Relaxed structures from a DFT study of Mo((CH3)3CN)2(N(CH3)2)2 adsorbed on Mo(110) precovered with 1.7 N(CH3)2 per nm²

They can include metastable forms and reference structures, such as a clean host or a free molecule. Learned potentials proposed many of the starting structures, and made any amorphous part.

A slab (C18H48Mo101N7), relaxed in rev-vdW-DF2 with the first 50 atoms held:
174
Lattice="13.6343 0 0 -4.5448 12.8545 0 0 0 25" pbc="T T F"
Mo 0 0 6
Mo 2.727 0 6
Mo 5.454 0 6
Mo 8.181 0 6
Mo 10.907 0 6
Mo -0.909 2.571 6
Mo 1.818 2.571 6
Mo 4.545 2.571 6
Mo 7.272 2.571 6
Mo 9.998 2.571 6
Mo -1.818 5.142 6
Mo 0.909 5.142 6
Mo 3.636 5.142 6
Mo 6.363 5.142 6
Mo 9.089 5.142 6
Mo -2.727 7.713 6
Mo 0 7.713 6
Mo 2.727 7.713 6
Mo 5.454 7.713 6
Mo 8.181 7.713 6
Mo -3.636 10.284 6
Mo -0.909 10.284 6
Mo 1.818 10.284 6
Mo 4.545 10.284 6
Mo 7.272 10.284 6
Mo 0.909 1.286 8.226
Mo 3.636 1.286 8.226
Mo 6.363 1.286 8.226
Mo 9.089 1.286 8.226
Mo 11.816 1.286 8.226
Mo 0 3.856 8.226
Mo 2.727 3.856 8.226
Mo 5.454 3.856 8.226
Mo 8.181 3.856 8.226
Mo 10.907 3.856 8.226
Mo -0.909 6.427 8.226
Mo 1.818 6.427 8.226
Mo 4.545 6.427 8.226
Mo 7.272 6.427 8.226
Mo 9.999 6.427 8.226
Mo -1.818 8.998 8.226
Mo 0.909 8.998 8.226
Mo 3.636 8.998 8.226
Mo 6.363 8.998 8.226
Mo 9.089 8.998 8.226
Mo -2.727 11.569 8.226
Mo 0 11.569 8.226
Mo 2.727 11.569 8.226
Mo 5.454 11.569 8.226
Mo 8.181 11.569 8.226
Mo 8.196 0.024 10.419
Mo 4.549 2.563 10.443
Mo -1.814 5.136 10.434
Mo 0.915 5.137 10.439
Mo -0.006 7.712 10.445
Mo 8.167 7.721 10.445
Mo 10.903 7.716 10.449
Mo 6.356 12.853 10.442
Mo 5.462 0.007 10.453
Mo 13.63 0.006 10.465
Mo -0.903 2.569 10.468
Mo 1.84 2.559 10.451
Mo 7.249 2.574 10.452
Mo 9.995 2.578 10.468
Mo 3.657 5.141 10.466
Mo 6.353 5.136 10.47
Mo 9.095 5.135 10.456
Mo 2.716 7.72 10.479
Mo 5.417 7.738 10.474
Mo -3.621 10.287 10.452
Mo -0.88 10.255 10.473
Mo 1.801 10.292 10.467
Mo 4.529 10.289 10.456
Mo 7.266 10.282 10.45
Mo -1.788 12.838 10.493
Mo 9.097 1.245 12.546
Mo 2.71 3.833 12.533
Mo -0.018 3.872 12.547
Mo -0.914 6.39 12.519
Mo 7.278 6.472 12.538
Mo 9.991 6.46 12.537
Mo 3.606 1.282 12.627
Mo 6.362 1.308 12.55
Mo 1.852 6.398 12.564
Mo -1.845 9.012 12.613
Mo 6.353 9.006 12.596
Mo 9.079 9.007 12.58
Mo 8.184 11.531 12.555
Mo -2.728 11.556 12.582
Mo 2.73 11.555 12.604
Mo 5.449 11.588 12.562
Mo 0.861 1.214 12.676
Mo 11.83 1.349 12.677
Mo 10.884 3.822 12.673
Mo 5.52 3.882 12.673
Mo 8.213 3.914 12.676
Mo 4.506 6.369 12.714
Mo 0.888 8.907 12.776
Mo 3.625 9.048 12.782
Mo 0.078 11.598 12.949
N 9.585 4.011 14.443
N 13.146 1.279 14.452
N 5.023 5.045 14.469
H 2.809 0.946 14.615
H -1.773 7.795 14.628
H 9.606 6.172 14.681
H -0.281 3.401 14.778
H 3.049 4.235 14.783
H 6.974 5.859 14.819
H 0.111 6.215 14.843
N 0.854 8.837 14.763
H 8.431 12.01 14.798
H 9.575 1.924 14.865
N 3.753 9.201 14.942
Mo 1.794 10.576 14.894
N 0.123 11.725 14.931
H 5.899 9.273 14.989
H 4.51 1.521 15.06
H 5.059 10.881 15.05
H -1.582 9.521 15.163
C 12.933 0.125 15.34
H 7.379 0.677 15.26
C -0.342 2.443 15.338
C 3.954 4.549 15.348
C 9.713 5.224 15.262
H 2.759 7.389 15.34
H -2.532 11.562 15.331
C 3.592 1.023 15.423
C 9.522 2.893 15.394
C 6.16 5.336 15.358
C 5.002 9.827 15.379
H 4.538 7.319 15.49
C -1.45 8.469 15.462
C 3.644 7.939 15.674
H 11.947 0.19 15.84
H 6.585 4.405 15.783
H 10.689 5.25 15.784
C 0.022 8.187 15.803
H 4.304 3.681 15.936
C 0.225 6.667 15.853
H 0.574 2.357 15.956
H 12.425 2.546 16.021
H 8.586 2.928 15.984
H 8.911 5.282 16.026
C -0.642 12.475 15.954
H 0.08 0.068 16.119
H 8.895 0.224 16.085
H 10.373 2.916 16.104
H 3.617 5.329 16.058
C 7.787 0.186 16.158
H 3.132 1.664 16.193
H 5.855 5.988 16.202
H 1.223 6.39 16.223
H -2.139 8.255 16.297
N 2.79 11.674 16.263
C -1.97 11.769 16.261
H -0.527 6.205 16.515
H 5.113 9.805 16.481
H 3.575 8.11 16.77
H -1.811 10.822 16.792
H -2.589 12.414 16.905
H 7.504 0.785 17.05
H 5.519 0.454 17.174
C 0.352 8.749 17.195
H 0.218 9.838 17.222
C 0.099 12.661 17.29
H 1.389 8.511 17.471
C 3.16 11.124 17.549
H 2.963 10.044 17.598
H 0.424 11.706 17.719
H 4.233 11.291 17.773
H 3.961 0.284 18.011
H -0.311 8.304 17.954
H 2.587 11.607 18.369

A slab (C18H48Mo101N7), relaxed in rev-vdW-DF2 with the first 50 atoms held:
174
Lattice="13.6343 0 0 -4.5448 12.8545 0 0 0 25" pbc="T T F"
Mo 0 0 6
Mo 2.727 0 6
Mo 5.454 0 6
Mo 8.181 0 6
Mo 10.907 0 6
Mo -0.909 2.571 6
Mo 1.818 2.571 6
Mo 4.545 2.571 6
Mo 7.272 2.571 6
Mo 9.998 2.571 6
Mo -1.818 5.142 6
Mo 0.909 5.142 6
Mo 3.636 5.142 6
Mo 6.363 5.142 6
Mo 9.089 5.142 6
Mo -2.727 7.713 6
Mo 0 7.713 6
Mo 2.727 7.713 6
Mo 5.454 7.713 6
Mo 8.181 7.713 6
Mo -3.636 10.284 6
Mo -0.909 10.284 6
Mo 1.818 10.284 6
Mo 4.545 10.284 6
Mo 7.272 10.284 6
Mo 0.909 1.286 8.226
Mo 3.636 1.286 8.226
Mo 6.363 1.286 8.226
Mo 9.089 1.286 8.226
Mo 11.816 1.286 8.226
Mo 0 3.856 8.226
Mo 2.727 3.856 8.226
Mo 5.454 3.856 8.226
Mo 8.181 3.856 8.226
Mo 10.907 3.856 8.226
Mo -0.909 6.427 8.226
Mo 1.818 6.427 8.226
Mo 4.545 6.427 8.226
Mo 7.272 6.427 8.226
Mo 9.999 6.427 8.226
Mo -1.818 8.998 8.226
Mo 0.909 8.998 8.226
Mo 3.636 8.998 8.226
Mo 6.363 8.998 8.226
Mo 9.089 8.998 8.226
Mo -2.727 11.569 8.226
Mo 0 11.569 8.226
Mo 2.727 11.569 8.226
Mo 5.454 11.569 8.226
Mo 8.181 11.569 8.226
Mo 13.622 0.004 10.436
Mo 1.83 2.562 10.444
Mo 4.542 2.576 10.444
Mo 7.27 2.581 10.446
Mo 3.634 5.133 10.434
Mo -3.632 10.284 10.441
Mo -0.9 10.281 10.439
Mo 7.269 10.283 10.433
Mo 3.633 12.85 10.432
Mo 6.365 12.847 10.436
Mo 5.44 0.009 10.46
Mo 10.002 2.576 10.471
Mo 12.713 2.583 10.453
Mo 0.901 5.149 10.463
Mo 6.362 5.157 10.484
Mo 9.081 5.156 10.476
Mo 11.798 5.158 10.482
Mo -2.72 7.696 10.468
Mo 0.015 7.71 10.465
Mo 2.739 7.674 10.464
Mo 5.454 7.703 10.503
Mo 8.175 7.726 10.473
Mo 1.824 10.273 10.461
Mo 4.566 10.252 10.466
Mo -1.804 12.848 10.467
Mo 6.379 1.303 12.546
Mo 9.073 1.264 12.527
Mo -1.807 9.025 12.535
Mo -2.757 11.562 12.547
Mo 5.46 11.572 12.527
Mo 0.91 1.291 12.555
Mo 2.733 3.818 12.55
Mo 5.411 3.809 12.558
Mo 0.017 3.861 12.554
Mo 8.211 3.855 12.62
Mo 1.796 6.427 12.616
Mo 0.9 9.011 12.571
Mo 9.088 8.987 12.571
Mo 2.696 11.613 12.56
Mo 8.187 11.597 12.557
Mo 3.581 1.233 12.692
Mo 11.856 1.295 12.651
Mo 10.893 3.768 12.685
Mo -0.927 6.377 12.696
Mo 4.564 6.429 12.692
Mo 10.033 6.486 12.718
Mo 0.039 11.612 12.683
Mo 7.286 6.406 12.762
Mo 3.598 9.021 12.768
Mo 6.411 9.077 12.807
N 6.058 6.06 14.447
N 11.389 2.398 14.468
H 7.366 3.439 14.512
N -2.202 6.681 14.476
N -0.502 12.819 14.462
H -2.117 8.867 14.627
H 9.353 1.748 14.746
H -2.473 11.977 14.75
H 5.977 0.819 14.838
H 1.593 6.613 14.822
Mo 4.863 7.819 14.821
N 6.4 9.108 14.784
H 3.178 11.732 14.812
H -0.265 3.127 14.876
H 4.903 3.545 14.911
H 2.647 5.149 14.921
N 3.438 9.596 14.917
H 4.894 11.134 14.858
H 8.126 11.37 14.868
H 11.172 4.66 15.05
H 8.466 4.863 15.001
H 9.153 9.308 15.046
C -1.958 7.926 15.216
H 1.426 10.235 15.155
C 3.872 10.947 15.23
C 10.283 1.951 15.324
C 7.601 4.237 15.281
H 1.677 8.477 15.329
C -1.6 12.357 15.324
C 5.098 0.415 15.382
C 12.541 2.585 15.373
C 11.378 5.636 15.508
C 2.326 6.048 15.489
C 2.119 9.457 15.545
C 6.351 5.083 15.554
H -0.932 7.954 15.63
H 12.948 1.613 15.71
C 7.477 11.174 15.749
H 6.568 11.78 15.653
C 5.182 4.129 15.816
H 10.55 1.031 15.878
N 3.428 6.867 15.911
H 8.464 7.881 15.858
C 8.557 8.972 15.921
C 7.192 9.671 15.897
H 2.55 0.328 15.951
H 4.718 1.211 16.05
H -1.261 11.536 15.989
H 0.925 12.436 16.013
H 10.014 2.73 16.066
H 4.294 4.678 16.143
H -1.302 5.57 16.069
H -2.672 8.034 16.055
H 7.877 3.644 16.169
H 10.571 5.857 16.238
H 12.249 3.164 16.271
H 1.696 5.699 16.331
H 3.875 11.144 16.328
H 5.458 3.398 16.595
H 2.18 9.588 16.646
H 8.044 11.534 16.625
H 7.526 6.478 16.758
H 9.123 9.248 16.827
C 6.64 5.84 16.86
H 5.782 6.457 17.152
C 6.471 9.464 17.242
H 5.487 9.954 17.238
C 3.379 7.169 17.334
H 6.338 8.397 17.459
H 2.375 7.514 17.646
H 4.092 7.967 17.594
H 6.826 5.125 17.678
H 3.628 6.283 17.955
H 7.063 9.897 18.064
